Relaxed structures from a DFT study of an O vacancy near the interface of Al2O3 on Al0.25Ga0.75N(0001)

They can include metastable forms and reference structures, such as a clean host or a free molecule. Learned potentials proposed many of the starting structures, and made any amorphous part.

A periodic cell (Al142Ga112H8N150O157, charge +1, net moment 1 μB), relaxed in HSE06:
569
Lattice="11.037 11.47 0 -11.92 11.47 0 -0.3357 -0.4538 23.5157" pbc="T T T"
N -8.433 12.353 0.03
N 3.045 12.357 0.016
N -6.353 14.648 0.048
N 5.131 14.652 0.045
N 2.523 4.001 0.128
N -0.533 4.797 0.126
N -3.642 5.498 0.073
N 0.797 10.093 0.065
N 2.085 15.468 0.123
N -0.973 16.259 0.125
N -4.086 16.961 0.075
N 0.357 21.56 0.077
N 0.354 1.684 0.209
N 4.704 6.293 0.207
N -4.565 8.595 0.19
N 6.915 8.595 0.187
N -0.089 13.151 0.205
N -3.202 13.867 0.162
N 8.278 13.873 0.164
N 4.264 17.761 0.209
N 1.73 7.083 0.286
N -1.444 7.846 0.33
N -7.536 9.33 0.261
N 3.942 9.33 0.253
N -2.37 10.922 0.33
N 9.112 10.922 0.335
N -5.391 11.634 0.326
N 6.09 11.635 0.321
N 1.289 18.551 0.287
N -1.886 19.315 0.324
Al -6.751 12.927 0.739
Al 4.728 12.93 0.729
Ga 1.737 13.648 0.727
Ga -9.741 13.651 0.733
Ga -4.579 15.184 0.696
Ga 6.902 15.193 0.694
Ga -1.006 3.009 0.76
Ga 1.217 5.258 0.813
Ga -1.914 6.003 0.814
Ga -4.946 6.766 0.784
Ga -8.914 10.623 0.772
Ga 2.561 10.625 0.761
Ga -0.528 11.338 0.81
Ga -1.448 14.47 0.759
Ga -7.608 15.937 0.773
Ga 3.875 15.935 0.771
Ga 0.778 16.723 0.809
Ga -2.353 17.469 0.81
Ga -5.39 18.236 0.783
Ga -0.967 22.814 0.816
Al 3.48 7.577 0.851
Ga 0.35 8.354 0.855
Ga -2.818 9.094 0.902
Ga 8.66 9.094 0.901
Al -5.818 9.837 0.869
Al 5.659 9.838 0.862
Al -3.643 12.186 0.888
Al 7.837 12.191 0.886
Al 3.042 19.044 0.852
Ga -0.093 19.819 0.857
N -0.967 2.972 2.711
N 4.311 4.492 2.731
N -4.961 6.8 2.739
N 6.517 6.8 2.736
N 3.394 7.562 2.737
N 5.654 9.892 2.747
N -8.93 10.669 2.728
N 2.547 10.669 2.722
N -6.753 12.865 2.679
N 4.725 12.865 2.673
N -9.77 13.641 2.706
N 1.708 13.638 2.7
N -1.41 14.437 2.709
N -4.529 15.196 2.69
N 6.951 15.198 2.691
N 3.87 15.961 2.728
N 2.954 19.032 2.737
N 1.236 5.304 2.764
N -1.872 6.015 2.767
N 0.389 8.307 2.796
N -2.759 9.09 2.818
N 8.719 9.091 2.817
N -5.823 9.891 2.753
N -0.535 11.369 2.752
N 10.945 11.373 2.755
N -3.684 12.151 2.764
N 7.795 12.155 2.763
N 0.795 16.771 2.76
N -2.313 17.484 2.763
N -0.053 19.777 2.795
Ga 2.546 3.978 3.349
Ga 3.863 9.367 3.348
Al -5.422 11.653 3.342
Al 6.056 11.654 3.337
Al -8.481 12.403 3.341
Al 2.998 12.401 3.336
Ga -6.288 14.665 3.324
Ga 5.193 14.664 3.32
Ga 2.106 15.443 3.342
Ga 0.362 1.701 3.357
Ga -0.533 4.75 3.383
Ga -3.652 5.505 3.359
Ga 4.748 6.285 3.354
Al 1.678 7.046 3.378
Ga -1.414 7.807 3.384
Ga -4.53 8.579 3.408
Ga 6.947 8.58 3.403
Ga -7.614 9.366 3.352
Ga 0.805 10.116 3.397
Ga -2.319 10.889 3.394
Ga 9.159 10.892 3.391
Ga -0.079 13.165 3.352
Ga -3.191 13.944 3.352
Ga 8.289 13.949 3.353
Ga -0.974 16.215 3.376
Ga -4.094 16.973 3.354
Ga 4.307 17.753 3.354
Al 1.239 18.514 3.371
Ga -1.856 19.277 3.38
Ga 0.364 21.587 3.397
N -5.4 11.648 5.243
N 6.079 11.648 5.238
N 0.315 1.726 5.314
N -2.695 2.479 5.312
N 2.546 3.979 5.301
N -0.55 4.709 5.342
N -3.667 5.545 5.313
N -6.684 6.313 5.312
N 4.795 6.315 5.312
N 1.667 7.036 5.277
N -1.443 7.838 5.335
N -7.638 9.387 5.302
N 3.841 9.386 5.3
N -10.65 10.13 5.34
N 0.826 10.126 5.343
N -2.306 10.838 5.346
N 9.174 10.842 5.343
N -8.514 12.369 5.258
N 2.964 12.366 5.255
N -0.126 13.187 5.308
N -3.14 13.944 5.309
N -6.276 14.685 5.282
N 5.204 14.683 5.279
N 2.107 15.442 5.293
N -0.99 16.173 5.335
N -4.11 17.013 5.308
N 1.228 18.506 5.266
N -1.883 19.31 5.331
N -4.49 8.562 5.359
N 6.987 8.563 5.353
Ga 2.099 2.195 5.944
Al -0.974 2.961 5.943
Ga -4.063 3.735 5.914
Ga 4.322 4.508 5.893
Ga 1.224 5.255 5.949
Ga -1.873 6.027 5.92
Al -4.948 6.805 5.908
Al 6.532 6.807 5.904
Ga -8.047 7.581 5.913
Ga 3.431 7.581 5.917
Ga 0.348 8.326 5.935
Al -2.743 9.085 5.93
Al 8.732 9.089 5.919
Ga -5.846 9.868 5.914
Ga 5.632 9.869 5.91
Al -8.924 10.634 5.922
Al 2.552 10.63 5.921
Ga -3.635 12.149 5.922
Ga 7.843 12.154 5.916
Ga -6.743 12.9 5.901
Ga 4.736 12.899 5.897
Ga 1.656 13.661 5.94
Al -1.416 14.421 5.931
Ga -4.504 15.202 5.912
Ga 3.88 15.975 5.888
Ga 0.789 16.723 5.932
Ga -2.314 17.494 5.905
Ga -0.086 19.798 5.921
Ga -0.085 -0.078 5.953
Ga -0.53 11.386 5.958
N 4.279 4.5 7.838
N -4.942 6.807 7.796
N 6.542 6.809 7.795
N -2.722 9.098 7.827
N 8.75 9.107 7.816
N -8.904 10.611 7.824
N 2.572 10.605 7.823
N -1.419 14.361 7.838
N 3.835 15.964 7.831
N -2.291 17.48 7.847
N -0.047 -0.046 7.911
N 2.067 2.233 7.923
N -0.976 2.909 7.855
N -4.037 3.703 7.867
N 1.257 5.228 7.927
N -1.856 6.013 7.862
N -8.041 7.623 7.869
N 3.441 7.621 7.873
N 0.354 8.314 7.885
N -5.89 9.877 7.863
N 5.59 9.877 7.862
N -0.496 11.415 7.918
N -3.634 12.174 7.883
N 7.844 12.182 7.876
N -6.755 12.919 7.855
N 4.725 12.915 7.85
N 1.622 13.697 7.922
N -4.476 15.172 7.867
N 0.827 16.697 7.904
N -0.074 19.789 7.868
Ga -6.716 6.298 8.409
Ga 4.771 6.3 8.417
Ga -4.513 8.617 8.433
Ga 6.963 8.618 8.431
Al -3.167 13.917 8.449
Ga -6.285 14.707 8.438
Ga 5.192 14.706 8.435
Al 0.338 1.697 8.531
Al -2.725 2.454 8.452
Al 2.58 3.974 8.478
Ga -0.566 4.722 8.501
Ga -3.633 5.524 8.462
Ga 1.685 7.053 8.504
Ga -1.416 7.794 8.501
Al -7.618 9.379 8.466
Al 3.862 9.379 8.465
Ga -10.66 10.098 8.523
Ga 0.813 10.093 8.53
Ga -2.282 10.885 8.495
Ga 9.202 10.899 8.473
Ga -5.417 11.662 8.499
Ga 6.066 11.663 8.497
Ga -8.519 12.395 8.508
Ga 2.962 12.389 8.499
Al -0.108 13.155 8.531
Al 2.137 15.441 8.472
Ga -0.99 16.174 8.453
Ga -4.068 16.994 8.451
Ga 1.244 18.518 8.497
Ga -1.848 19.272 8.453
N -2.696 2.476 10.337
N -6.706 6.277 10.33
N 4.799 6.285 10.344
N -3.141 13.94 10.336
N 2.664 3.987 10.392
N -3.661 5.537 10.412
N -1.41 7.761 10.45
N -4.536 8.694 10.369
N 6.945 8.697 10.38
N -7.623 9.414 10.366
N 3.863 9.413 10.366
N -2.263 10.884 10.445
N 9.228 10.902 10.417
N -6.303 14.743 10.379
N 5.169 14.74 10.374
N 2.218 15.449 10.392
N -1.001 16.131 10.4
N -4.088 17.01 10.411
N -1.833 19.259 10.391
N 0.313 1.695 10.483
N -0.594 4.704 10.475
N 1.705 7.029 10.482
N 0.857 10.042 10.497
N -10.617 10.05 10.495
N -5.457 11.675 10.465
N 6.031 11.673 10.465
N -8.547 12.366 10.482
N 2.941 12.357 10.47
N -0.132 13.144 10.489
N 1.255 18.487 10.483
Ga -4.067 3.719 10.913
Ga 1.241 5.202 10.891
Ga -4.971 6.864 10.95
Ga 8.771 9.117 10.924
Ga -4.501 15.19 10.91
Ga 0.795 16.656 10.893
Al -1.016 2.939 11.035
Al 4.396 4.566 10.982
Ga 6.54 6.869 10.966
Ga -7.979 7.595 10.964
Ga 3.507 7.595 10.961
Ga -2.728 9.105 10.993
Al -5.879 9.903 10.978
Al 5.597 9.91 10.989
Ga 7.854 12.164 11.045
Ga -6.792 12.986 11.025
Ga 4.694 12.983 11.019
Ga 1.655 13.689 11.033
Al -1.458 14.4 11.019
Al 3.948 16.031 10.979
Ga 2.092 2.238 11.062
Ga 0.347 8.255 11.14
Al -8.917 10.607 11.112
Al 2.558 10.6 11.101
Ga -11.965 11.308 11.145
Ga -3.636 12.158 11.05
Ga -2.304 17.475 11.084
Ga -0.092 19.728 11.115
Ga -1.935 6.013 11.165
Ga -0.498 11.281 11.172
H -3.614 12.209 12.591
H 7.906 12.189 12.586
O 1.165 4.992 12.724
O -4.881 7.328 12.719
O -6.133 9.886 12.721
O 5.332 9.883 12.737
O 6.898 14.838 12.749
O 0.617 16.43 12.733
O 6.692 7.311 12.77
O -7.607 7.474 12.769
O 3.904 7.458 12.766
O -2.414 8.953 12.817
O -7.183 13.506 12.849
O 4.322 13.476 12.847
O -4.575 14.887 12.76
O -7.176 16.235 12.752
O 4.275 16.223 12.751
O -2.826 20.528 12.76
O -1.071 2.978 12.863
O -8.874 10.795 12.916
O 2.594 10.788 12.899
O -1.52 14.426 12.863
O 1.872 2.426 12.988
O -2.471 6.11 13.001
O 0.238 7.876 13.046
O -0.243 10.72 12.981
O 1.462 13.867 12.97
O -0.238 19.366 13.043
O -0.651 22.254 12.97
Al -3.324 7.638 13.547
Al -6.234 14.861 13.621
Al 0.094 14.931 13.617
Al 5.255 14.857 13.621
Al -3.838 19.415 13.612
Al -2.715 2.844 13.743
Al 0.508 3.563 13.665
Al -6.156 8.269 13.685
Al 5.276 8.289 13.711
Al 3.985 6.019 13.805
Al 0.832 6.373 13.784
Al -7.296 10.704 13.816
Al 4.159 10.738 13.842
Al -3.165 14.336 13.751
Al 3.52 17.504 13.791
Al 0.302 17.825 13.785
Al -0.909 9.188 13.935
Al -1.289 20.76 13.856
Al -8.599 13.645 13.984
Al 2.911 13.611 13.971
Al 1.139 11.146 14.173
Al -10.322 11.194 14.206
O -0.369 5.355 14.593
O 8.252 12.743 14.628
O -3.235 12.766 14.623
O 1.915 17.634 14.624
O 2.407 6.182 14.655
O -4.518 8.546 14.744
O -0.933 16.923 14.667
Al -2.151 5.705 14.788
O 6.899 8.658 14.813
O 5.122 11.848 14.833
O -6.401 11.858 14.809
O -7.791 15.026 14.85
O 3.71 14.983 14.842
O -2.585 18.923 14.752
O -6.397 6.761 14.913
O 5.113 6.788 14.899
O -7.232 9.29 14.861
O 4.201 9.301 14.87
O -2.452 3.951 15.047
O -1.887 7.605 14.983
O 2.678 12.142 14.985
O -8.851 12.19 15.01
O 0.004 12.294 15.027
O 0.417 0.79 15.086
O 0.743 9.66 15.125
O -2.003 10.199 15.099
O 9.474 10.152 15.106
O -5.269 14.357 15.084
O 6.252 14.381 15.083
O -2.976 15.455 15.061
Al -2.688 17.19 15.133
O 0.273 21.133 15.121
Al -1.749 11.919 15.231
Al 9.709 11.901 15.287
O 0.831 3.345 15.4
Al -4.889 12.53 15.419
Al 6.607 12.57 15.446
O 0.379 14.843 15.363
O -3.964 5.849 15.515
O -4.48 17.272 15.718
Al -3.468 9.528 15.821
Al 8.005 9.577 15.907
Al -4.98 7.23 16
Al 6.471 7.246 16.033
Al -3.978 4.144 16.177
Al -0.135 4.737 16.324
Al -4.519 15.535 16.253
Al -0.51 16.209 16.315
Al 2.334 6.351 16.428
O -4.216 10.995 16.38
Al -7.42 12.218 16.355
Al 4.074 12.223 16.361
Al 1.912 17.824 16.399
O 7.315 11.056 16.454
Al 0.11 13.4 16.541
Al 0.538 1.928 16.567
Al -7.459 9.026 16.551
Al 4.003 9.035 16.568
Al -7.611 15.318 16.603
Al 3.91 15.329 16.583
O -8.986 8.108 16.711
O 2.495 8.1 16.739
O -1.18 1.265 16.811
O -1.746 5.693 16.811
Al 0.974 9.118 16.774
O -1.601 12.756 16.751
Al 0.519 20.571 16.771
O 0.722 6.135 16.872
Al -1.84 7.473 16.905
O -2.194 17.208 16.91
O 0.307 17.609 16.895
O -3.501 8.169 16.97
O -5.77 12.786 17.025
O 5.704 12.816 17.041
O -3.937 19.652 16.994
O -8.115 13.721 17.148
O 3.369 13.735 17.137
O -6.182 7.94 17.216
O 5.289 7.949 17.233
O 5.486 15.888 17.228
Al -2.341 18.942 17.219
O 3.253 5.122 17.295
O -0.685 8.782 17.297
O -7.543 10.655 17.296
O 3.953 10.663 17.306
O -6.039 15.804 17.294
O 2.822 16.587 17.27
O -1.155 20.238 17.35
O -0.643 14.888 17.537
O -0.219 3.408 17.55
O -2.995 3.71 17.664
O -3.426 15.149 17.676
Al -4.755 11.733 17.911
Al -2.302 13.828 17.938
Al -1.872 2.401 17.96
Al 6.715 11.795 17.964
O -10.418 12.803 18.008
O 1.049 12.793 17.982
O -9.956 9.799 18.36
O 1.556 9.81 18.359
Al -2.407 5.254 18.557
O -3.427 12.552 18.623
Al -2.867 16.637 18.635
O 8.033 12.609 18.687
Al -8.667 13.703 18.829
Al 2.846 13.714 18.827
O -1.763 7.122 18.857
Al -6.424 7.584 18.94
Al 5.051 7.586 18.965
Al -1.21 9.207 18.975
O -2.242 18.551 18.986
O -5.582 10.698 19.079
O 5.9 10.716 19.098
Al -10.381 11.398 19.114
Al 1.069 11.391 19.096
Al -6.07 15.992 19.108
Al 5.444 16.02 19.05
Al -1.598 20.771 19.05
O 2.094 3.598 19.214
O -2.805 10.014 19.219
O 8.69 10.034 19.217
Al -7.397 10.568 19.217
Al 4.076 10.575 19.223
O -0.643 10.921 19.184
O 1.664 15.06 19.206
Al 2.478 16.691 19.242
O -1.069 22.453 19.228
Al 0.268 3.383 19.339
Al 2.905 5.228 19.254
O 4.633 5.919 19.313
O -7.755 8.733 19.251
O 3.729 8.738 19.264
Al -0.16 14.818 19.331
O 4.195 17.389 19.294
O 1.672 6.57 19.358
O 1.232 18.03 19.373
O -0.937 2.093 19.496
O -0.842 4.855 19.484
Al 1.929 8.374 19.526
O -8.535 11.986 19.47
O 2.946 12 19.465
O -1.371 13.526 19.466
O 4.349 14.664 19.532
O -1.275 16.294 19.51
Al 1.495 19.835 19.534
O -3.957 5.123 19.576
Al -2.085 11.852 19.568
Al 9.395 11.907 19.592
O -7.164 14.641 19.568
O -4.416 16.553 19.602
Al -0.197 6.579 19.693
Al -4.379 9.6 19.73
Al 7.109 9.617 19.733
Al -0.622 18.026 19.737
O -5.004 8.014 19.81
O 6.491 8.024 19.801
O 0.107 8.431 19.955
O -0.326 19.891 19.968
O -10.331 11.112 21.034
O 1.133 11.128 21.016
O 0.535 3.542 21.221
O 3.027 5.04 21.181
O -7.501 10.526 21.192
O 3.972 10.532 21.188
O -5.218 13.478 21.234
O 6.264 13.473 21.231
O 0.102 14.982 21.218
O 2.596 16.504 21.173
O 2.036 8.592 21.344
O -2.647 11.996 21.29
O 8.839 12.004 21.31
O -9.434 8.582 21.352
O -8.543 13.66 21.443
O 2.959 13.672 21.424
Al -6.716 14.312 21.448
Al 4.779 14.328 21.432
O -6.15 16.145 21.424
O 5.34 16.152 21.425
O -2.555 3.772 21.484
Al -3.9 5.049 21.519
O -0.682 6.287 21.456
O -4.257 9.673 21.499
O 7.237 9.671 21.499
O -2.992 15.23 21.484
Al -4.349 16.502 21.547
O -1.11 17.742 21.48
O -3.474 6.845 21.608
O -6.67 7.555 21.6
O 4.813 7.559 21.59
O -1.467 9.197 21.626
Al 0.463 9.523 21.631
Al -8.744 11.837 21.572
Al 2.729 11.846 21.552
O -3.918 18.303 21.61
O -1.902 20.668 21.613
Al -0.899 4.469 21.729
Al -1.331 15.915 21.73
Al 0.042 20.988 21.659
Al 2.224 3.555 21.762
Al -4.868 7.991 21.762
Al 6.616 7.99 21.759
Al -3.603 13.503 21.785
Al 7.877 13.518 21.788
Al 1.794 15.021 21.757
Al 4.45 5.813 21.857
Al -7.814 8.92 21.913
Al 3.657 8.924 21.903
Al 4.015 17.28 21.859
Al -1.864 7.46 22.02
Al -2.745 10.392 22.028
Al 8.743 10.397 22.035
Al -2.306 18.923 22.013
H 0.011 1.21 22.706
H -0.431 12.676 22.702
H 1.363 6.651 22.782
H -5.698 11.16 22.818
H 5.783 11.164 22.813
H 0.925 18.119 22.785
